Relaxed crystal structures

Mn3O2(BO3) (Pbam), relaxed in r2SCAN+U:
{"group": "Pbam", "cell": {"a": 9.496, "b": 12.916, "c": 3.029}, "sites": [["Mn", "2a", 0, 0, 0], ["Mn", "2d", 0, 0.5, 0.5], ["Mn", "4g", 0.2446, 0.386, 0], ["Mn", "4h", 0.0037, 0.2263, 0.5], ["B", "4g", 0.2261, 0.6386, 0], ["O", "4g", 0.1275, 0.1392, 0], ["O", "4g", 0.153, 0.7314, 0], ["O", "4g", 0.1536, 0.5465, 0], ["O", "4h", 0.1192, 0.359, 0.5], ["O", "4h", 0.121, 0.9199, 0.5]]}
